Relaxed crystal structures

SmErPt (Pnma), relaxed in r2SCAN:
{"group": "Pnma", "cell": {"a": 7.146, "b": 4.793, "c": 8.756}, "sites": [["Sm", "4c", 0.0095, 0.25, 0.1721], ["Er", "4c", 0.1418, 0.25, 0.5811], ["Pt", "4c", 0.2499, 0.25, 0.9117]]}

NdAuAl (Pnma), relaxed in r2SCAN:
{"group": "Pnma", "cell": {"a": 7.493, "b": 4.558, "c": 7.802}, "sites": [["Nd", "4c", 0.009, 0.25, 0.1963], ["Au", "4c", 0.297, 0.25, 0.9084], ["Al", "4c", 0.1732, 0.25, 0.5805]]}

NdPtAl (Pnma), relaxed in r2SCAN:
{"group": "Pnma", "cell": {"a": 7.153, "b": 4.5, "c": 7.787}, "sites": [["Nd", "4c", 0.0321, 0.25, 0.1807], ["Pt", "4c", 0.2833, 0.25, 0.8866], ["Al", "4c", 0.1427, 0.25, 0.5664]]}

ScPtAl (Pnma), relaxed in r2SCANh:
{"group": "Pnma", "cell": {"a": 6.425, "b": 4.316, "c": 7.521}, "sites": [["Sc", "4c", 0.0265, 0.25, 0.1835], ["Pt", "4c", 0.2622, 0.25, 0.884], ["Al", "4c", 0.1503, 0.25, 0.5614]]}
